Relaxed structures from a DFT study of interstitial Li at the In core of the Lomer edge dislocation in InP (F-43m)

They can include metastable forms and reference structures, such as a clean host or a free molecule. Learned potentials proposed many of the starting structures, and made any amorphous part.

The defect in the dipole's cell (In280LiP280, charge +2, net moment 1 μB), relaxed in r2SCAN:
561
Lattice="20.6708 -20.9767 -2.0937 20.6722 20.9767 2.0832 0 0 16.707" pbc="T T T"
In 20.691 -18.763 -0.006
P 22.845 -17.251 -0.006
P 18.723 -17.208 -0.006
In 21.259 -12.77 -0.007
In 25.393 -12.795 -0.009
In 17.209 -12.649 -0.005
In 13.133 -12.452 -0.004
P 23.344 -11.259 -0.008
P 27.551 -11.342 -0.008
P 19.279 -11.198 -0.006
P 11.022 -11.1 -0.003
P 15.233 -11.101 -0.005
In 8.937 -6.943 0.003
In 13.106 -6.942 0.002
In 17.189 -6.83 -0.005
In 21.204 -6.741 -0.006
In 25.36 -6.734 -0.007
In 29.584 -6.646 -0.008
In 33.804 -6.647 -0.009
P 11.021 -5.577 0.018
P 6.941 -5.43 -0.001
P 15.103 -5.429 -0.003
P 19.124 -5.226 -0.005
P 23.237 -5.224 -0.007
P 27.416 -5.173 -0.008
P 35.972 -5.174 -0.009
P 31.694 -5.059 -0.009
In 9.653 -1.19 0.032
In 12.386 -1.19 0.029
In 1.553 -0.768 0
In 5.696 -0.849 -0.001
In 16.346 -0.848 -0.005
In 20.491 -0.767 -0.005
In 24.694 -0.736 -0.007
In 38.694 -0.736 -0.01
In 28.972 -0.647 -0.008
In 34.417 -0.647 -0.009
P 20.226 -20.208 2.083
In 23.115 -15.777 2.082
In 19 -15.743 2.083
P 25.272 -14.301 2.082
P 21.105 -14.244 2.083
P 17.117 -14.081 2.083
In 19.296 -9.753 2.082
In 23.364 -9.758 2.082
In 27.549 -9.79 2.081
In 11.022 -9.701 2.086
In 15.225 -9.705 2.086
P 8.918 -8.337 2.091
P 13.126 -8.337 2.09
P 17.269 -8.25 2.082
P 25.451 -8.254 2.081
P 21.313 -8.218 2.082
P 29.621 -8.202 2.08
In 11.02 -4.152 2.087
In 7.051 -4.021 2.092
In 14.991 -4.02 2.09
In 18.91 -3.768 2.085
In 23.024 -3.741 2.082
In 27.267 -3.661 2.081
In 36.122 -3.662 2.079
In 31.694 -3.508 2.08
P 9.076 -2.591 2.083
P 12.964 -2.591 2.081
P 5.251 -2.281 2.086
P 16.791 -2.28 2.083
P 20.885 -2.221 2.083
P 25.05 -2.207 2.082
P 38.338 -2.207 2.078
P 29.367 -2.115 2.081
P 34.022 -2.115 2.079
In 8.423 2.028 2.058
In 13.63 2.029 2.052
In 4.183 2.186 2.086
In 17.863 2.187 2.08
In 22.026 2.214 2.082
In 26.111 2.249 2.082
In 37.279 2.25 2.078
In 29.92 2.759 2.08
In 33.47 2.759 2.08
P 11.021 3.193 2.112
P 6.422 3.637 2.085
P 15.625 3.639 2.082
P 19.872 3.726 2.083
P 23.995 3.768 2.082
P 27.814 4.072 2.081
P 35.576 4.073 2.079
P 31.695 4.473 2.08
In 8.943 8.03 2.084
In 13.102 8.029 2.083
In 17.323 8.181 2.081
In 21.458 8.206 2.082
In 25.508 8.326 2.081
In 29.585 8.524 2.08
P 11.023 9.615 2.085
P 15.165 9.634 2.084
P 19.372 9.716 2.082
P 23.437 9.778 2.081
P 27.484 9.875 2.081
In 25.527 14.145 2.081
In 17.357 14.242 2.084
In 21.512 14.234 2.083
P 23.592 15.749 2.082
P 19.479 15.751 2.083
In 20.691 -18.762 4.172
P 22.845 -17.251 4.171
P 18.723 -17.207 4.171
In 21.259 -12.769 4.172
In 25.393 -12.795 4.173
In 17.212 -12.652 4.173
In 13.133 -12.453 4.173
P 23.344 -11.258 4.171
P 27.551 -11.342 4.171
P 19.279 -11.197 4.172
P 11.022 -11.101 4.174
P 15.235 -11.105 4.173
In 8.946 -6.931 4.174
In 13.098 -6.931 4.173
In 17.194 -6.835 4.172
In 21.207 -6.742 4.171
In 25.361 -6.734 4.17
In 29.584 -6.647 4.169
In 33.804 -6.647 4.168
P 11.022 -5.551 4.174
P 6.933 -5.439 4.175
P 15.109 -5.438 4.173
P 19.127 -5.229 4.172
P 23.24 -5.225 4.171
P 27.417 -5.174 4.17
P 35.971 -5.175 4.168
P 31.694 -5.059 4.169
In 9.628 -1.267 4.175
In 12.42 -1.27 4.174
In 5.704 -0.854 4.176
In 16.344 -0.852 4.172
In 1.557 -0.769 4.176
In 20.489 -0.769 4.171
In 24.694 -0.736 4.17
In 38.695 -0.736 4.167
In 28.972 -0.647 4.169
In 34.417 -0.647 4.168
P 7.954 0.632 4.176
P 14.091 0.634 4.173
P 3.75 0.74 4.176
P 18.295 0.743 4.172
P 22.49 0.769 4.171
P 26.704 0.828 4.17
P 36.685 0.829 4.167
P 30.579 1.377 4.168
P 32.811 1.377 4.168
Li 11.056 1.468 4.174
In 11.02 4.865 4.174
In 6.644 5.126 4.175
In 15.401 5.128 4.173
In 19.602 5.2 4.172
In 23.718 5.233 4.17
In 27.699 5.505 4.169
In 35.691 5.505 4.168
In 31.695 5.825 4.168
P 8.911 6.461 4.175
P 13.132 6.459 4.174
P 17.445 6.675 4.172
P 21.612 6.732 4.171
P 25.601 6.895 4.169
P 29.59 7.135 4.169
P 33.799 7.135 4.168
In 11.023 11.181 4.174
In 15.168 11.186 4.173
In 19.352 11.218 4.172
In 23.42 11.222 4.169
In 27.491 11.271 4.172
P 17.266 12.722 4.172
P 25.447 12.725 4.168
P 13.095 12.774 4.173
P 21.403 12.757 4.171
In 19.693 17.235 4.172
In 23.806 17.207 4.172
P 21.831 18.755 4.171
P 11.021 3.193 6.236
P 20.224 -20.207 6.26
In 23.118 -15.778 6.261
In 19.001 -15.744 6.261
P 25.276 -14.306 6.262
P 21.107 -14.245 6.26
P 17.118 -14.082 6.262
In 19.296 -9.753 6.262
In 23.364 -9.756 6.26
In 27.549 -9.79 6.26
In 11.022 -9.701 6.262
In 15.225 -9.705 6.259
P 8.918 -8.337 6.258
P 13.126 -8.337 6.257
P 17.269 -8.25 6.263
P 25.451 -8.254 6.259
P 21.313 -8.217 6.26
P 29.621 -8.202 6.258
In 11.019 -4.152 6.261
In 7.051 -4.021 6.257
In 14.99 -4.019 6.256
In 18.91 -3.768 6.258
In 23.024 -3.741 6.259
In 27.267 -3.661 6.258
In 36.122 -3.662 6.256
In 31.695 -3.508 6.257
P 9.076 -2.592 6.265
P 12.964 -2.59 6.268
P 5.251 -2.281 6.265
P 16.791 -2.28 6.262
P 20.886 -2.221 6.26
P 25.05 -2.207 6.259
P 38.338 -2.207 6.255
P 29.367 -2.115 6.258
P 34.022 -2.115 6.256
In 8.424 2.029 6.293
In 13.631 2.028 6.294
In 4.183 2.186 6.267
In 17.863 2.187 6.263
In 22.026 2.215 6.26
In 26.11 2.25 6.259
In 37.279 2.25 6.255
In 29.92 2.759 6.257
In 33.47 2.759 6.257
P 6.422 3.636 6.266
P 15.626 3.639 6.264
P 19.872 3.726 6.26
P 23.995 3.769 6.259
P 27.814 4.072 6.257
P 35.576 4.073 6.256
P 31.695 4.473 6.257
In 8.943 8.03 6.265
In 13.102 8.03 6.264
In 17.323 8.181 6.264
In 21.458 8.207 6.26
In 25.505 8.324 6.258
In 29.585 8.523 6.258
P 11.023 9.615 6.263
P 15.165 9.634 6.262
P 19.372 9.717 6.262
P 23.437 9.779 6.259
P 27.482 9.87 6.258
In 25.522 14.14 6.258
In 17.356 14.241 6.261
In 21.509 14.233 6.26
P 23.588 15.746 6.259
P 19.477 15.751 6.26
In 20.7 -18.762 8.348
P 22.858 -17.255 8.348
P 18.728 -17.209 8.349
In 21.26 -12.77 8.349
In 25.394 -12.796 8.349
In 17.209 -12.649 8.35
In 13.133 -12.452 8.35
P 23.345 -11.259 8.348
P 27.555 -11.347 8.345
P 19.28 -11.198 8.35
P 15.233 -11.101 8.35
In 8.938 -6.943 8.346
In 13.106 -6.941 8.344
In 17.189 -6.83 8.35
In 21.204 -6.74 8.348
In 25.36 -6.734 8.348
In 29.584 -6.647 8.346
In 33.804 -6.647 8.346
P 11.022 -5.577 8.33
P 15.103 -5.429 8.349
P 19.124 -5.226 8.349
P 23.238 -5.225 8.348
P 27.416 -5.174 8.347
P 35.972 -5.175 8.345
P 31.694 -5.059 8.346
In 9.652 -1.192 8.316
In 12.385 -1.188 8.318
In 16.347 -0.847 8.35
In 20.492 -0.767 8.348
In 24.695 -0.735 8.347
In 38.694 -0.736 8.343
In 28.972 -0.647 8.346
In 34.417 -0.647 8.345
P 22.492 0.77 8.348
P 26.705 0.829 8.347
P 36.684 0.829 8.344
P 30.579 1.377 8.345
P 32.811 1.378 8.345
In 23.716 5.232 8.348
In 27.699 5.505 8.346
In 35.691 5.505 8.345
In 31.695 5.825 8.345
P 8.92 6.445 8.345
P 13.124 6.445 8.344
P 21.61 6.731 8.349
P 25.6 6.894 8.348
P 29.59 7.134 8.346
P 33.8 7.135 8.345
In 23.42 11.223 8.349
In 27.491 11.271 8.345
P 25.448 12.725 8.349
P 21.403 12.758 8.349
In 19.693 17.235 8.348
In 23.806 17.207 8.346
P 21.831 18.755 8.348
P 11.022 -11.1 8.35
P 6.941 -5.43 8.351
In 1.553 -0.768 8.353
In 5.697 -0.849 8.352
P 7.915 0.616 8.366
P 14.129 0.615 8.367
P 3.741 0.741 8.355
P 18.303 0.741 8.351
In 11.022 4.824 8.361
In 6.648 5.117 8.363
In 15.397 5.119 8.363
In 19.599 5.199 8.351
P 17.44 6.67 8.353
In 11.023 11.18 8.352
In 15.167 11.186 8.351
In 19.353 11.219 8.35
P 17.265 12.722 8.35
P 13.095 12.774 8.351
P 20.234 -20.207 10.437
In 23.12 -15.778 10.436
In 19.001 -15.743 10.437
P 25.279 -14.308 10.435
P 21.108 -14.246 10.436
P 17.117 -14.081 10.438
In 19.295 -9.752 10.437
In 23.364 -9.756 10.435
In 27.551 -9.794 10.435
In 11.022 -9.702 10.438
In 15.223 -9.703 10.438
P 8.92 -8.333 10.439
P 13.124 -8.332 10.438
P 25.453 -8.256 10.435
P 17.267 -8.249 10.438
P 21.312 -8.217 10.436
P 29.622 -8.204 10.434
In 11.022 -4.196 10.416
In 7.045 -4.021 10.442
In 14.999 -4.019 10.441
In 18.906 -3.768 10.438
In 23.021 -3.74 10.436
In 27.266 -3.661 10.435
In 36.123 -3.662 10.433
In 31.695 -3.508 10.434
P 9.102 -2.605 10.383
P 12.942 -2.604 10.382
P 5.256 -2.275 10.445
P 16.788 -2.273 10.443
P 20.881 -2.219 10.438
P 25.048 -2.206 10.436
P 38.34 -2.207 10.432
P 29.366 -2.115 10.435
P 34.023 -2.115 10.433
In 8.514 2.024 10.436
In 13.529 2.026 10.435
In 4.207 2.19 10.438
In 17.837 2.191 10.434
In 22.017 2.215 10.436
In 26.107 2.25 10.435
In 37.282 2.251 10.432
In 29.919 2.759 10.434
In 33.471 2.759 10.433
P 11.022 3.217 10.435
P 6.465 3.611 10.446
P 15.579 3.611 10.444
P 19.858 3.722 10.438
P 23.989 3.767 10.437
P 27.812 4.071 10.434
P 35.577 4.072 10.433
P 31.695 4.472 10.434
In 8.947 8.02 10.439
In 13.098 8.02 10.438
In 17.322 8.181 10.44
In 21.457 8.206 10.437
In 25.508 8.326 10.435
In 29.584 8.524 10.434
P 11.022 9.611 10.438
P 15.161 9.629 10.437
P 19.372 9.716 10.438
P 23.437 9.777 10.437
P 27.484 9.875 10.435
In 25.527 14.146 10.436
In 17.357 14.241 10.439
In 21.512 14.235 10.437
P 23.592 15.749 10.436
P 19.479 15.751 10.437
In 20.699 -18.762 12.525
P 22.858 -17.255 12.524
P 18.728 -17.209 12.525
In 21.259 -12.769 12.524
In 25.393 -12.795 12.522
In 17.209 -12.65 12.526
In 13.132 -12.453 12.526
P 23.344 -11.259 12.523
P 27.555 -11.347 12.524
P 19.279 -11.198 12.525
P 11.022 -11.099 12.527
P 15.233 -11.102 12.526
In 8.946 -6.937 12.528
In 13.098 -6.936 12.527
In 17.191 -6.832 12.526
In 21.205 -6.742 12.525
In 25.36 -6.735 12.523
In 29.584 -6.647 12.522
In 33.804 -6.647 12.521
P 11.022 -5.553 12.527
P 6.942 -5.431 12.528
P 15.102 -5.431 12.526
P 19.125 -5.227 12.525
P 23.238 -5.225 12.524
P 27.416 -5.174 12.523
P 35.972 -5.175 12.521
P 31.694 -5.059 12.522
In 9.536 -1.366 12.528
In 12.507 -1.366 12.527
In 1.566 -0.767 12.53
In 5.719 -0.838 12.529
In 16.324 -0.836 12.526
In 20.479 -0.767 12.525
In 24.689 -0.735 12.524
In 38.7 -0.735 12.52
In 28.971 -0.647 12.523
In 34.419 -0.647 12.521
P 7.989 0.61 12.529
P 14.053 0.61 12.527
P 3.76 0.747 12.529
P 18.284 0.747 12.525
P 22.482 0.77 12.524
P 26.701 0.828 12.524
P 36.689 0.829 12.52
P 30.578 1.377 12.522
P 32.811 1.377 12.522
In 11.022 4.827 12.528
In 6.653 5.116 12.529
In 15.391 5.116 12.527
In 19.596 5.198 12.525
In 23.716 5.233 12.524
In 27.698 5.505 12.523
In 35.691 5.505 12.521
In 31.695 5.824 12.522
P 8.92 6.45 12.528
P 13.124 6.45 12.527
P 17.436 6.667 12.526
P 21.609 6.729 12.525
P 25.599 6.894 12.523
P 29.59 7.134 12.522
P 33.799 7.135 12.521
In 11.023 11.177 12.528
In 15.165 11.182 12.527
In 19.353 11.219 12.525
In 23.422 11.224 12.524
In 27.494 11.273 12.524
P 17.264 12.72 12.526
P 25.45 12.727 12.524
P 13.095 12.772 12.527
P 21.404 12.758 12.525
In 19.696 17.236 12.526
In 23.811 17.208 12.525
P 21.836 18.757 12.525
P 20.224 -20.207 14.613
In 23.117 -15.778 14.611
In 19 -15.743 14.613
P 25.276 -14.306 14.609
P 21.106 -14.245 14.612
P 17.117 -14.081 14.614
In 19.295 -9.752 14.613
In 23.363 -9.757 14.612
In 27.549 -9.79 14.61
In 11.022 -9.702 14.616
In 15.223 -9.703 14.614
P 8.92 -8.333 14.616
P 13.124 -8.332 14.615
P 25.451 -8.254 14.611
P 17.267 -8.249 14.614
P 21.312 -8.217 14.613
P 29.621 -8.202 14.611
In 11.021 -4.196 14.639
In 7.045 -4.021 14.615
In 14.999 -4.02 14.612
In 18.906 -3.768 14.613
In 23.021 -3.74 14.612
In 27.265 -3.661 14.611
In 36.123 -3.662 14.609
In 31.694 -3.508 14.61
P 5.256 -2.275 14.613
P 16.788 -2.274 14.609
P 20.881 -2.219 14.612
P 25.047 -2.206 14.612
P 38.34 -2.207 14.608
P 29.366 -2.115 14.611
P 34.023 -2.116 14.609
In 8.513 2.024 14.621
In 13.528 2.026 14.618
In 4.207 2.19 14.621
In 17.837 2.19 14.616
In 22.017 2.215 14.613
In 26.107 2.25 14.612
In 37.282 2.251 14.609
In 29.919 2.759 14.61
In 33.47 2.759 14.61
P 11.021 3.217 14.62
P 6.465 3.611 14.612
P 15.579 3.61 14.609
P 19.858 3.721 14.613
P 23.989 3.767 14.612
P 27.812 4.071 14.611
P 35.577 4.072 14.609
P 31.695 4.473 14.61
In 8.947 8.02 14.617
In 13.098 8.02 14.616
In 17.323 8.181 14.612
In 21.458 8.206 14.612
In 25.507 8.326 14.611
In 29.585 8.524 14.611
P 11.022 9.611 14.617
P 15.161 9.629 14.616
P 19.372 9.717 14.613
P 23.438 9.778 14.612
P 27.484 9.874 14.611
In 25.525 14.144 14.612
In 17.357 14.241 14.614
In 21.512 14.234 14.613
P 23.591 15.748 14.613
P 19.479 15.751 14.613
P 9.101 -2.605 14.673
P 12.942 -2.605 14.672
P 7.914 0.616 16.691
P 14.128 0.615 16.687
P 3.741 0.741 16.704
P 18.303 0.741 16.7
P 22.492 0.77 16.7
P 26.705 0.828 16.7
P 36.684 0.829 16.696
P 30.579 1.377 16.699
P 32.811 1.377 16.698
In 11.022 4.824 16.694
In 6.647 5.117 16.694
In 15.396 5.118 16.69
In 19.599 5.199 16.7
In 23.717 5.232 16.7
In 27.699 5.505 16.699
In 35.691 5.505 16.698
In 31.695 5.824 16.699
P 8.92 6.445 16.711
P 13.124 6.445 16.71
P 17.439 6.67 16.699
P 21.61 6.73 16.7
P 25.6 6.895 16.7
P 29.59 7.135 16.699
P 33.799 7.135 16.698
In 11.023 11.18 16.703
In 15.168 11.186 16.702
In 19.353 11.219 16.701
In 23.422 11.224 16.7
In 27.494 11.273 16.699
P 17.266 12.722 16.702
P 25.45 12.727 16.7
P 13.095 12.774 16.703
P 21.404 12.758 16.701
In 19.696 17.236 16.701
In 23.81 17.208 16.7
P 21.835 18.757 16.7
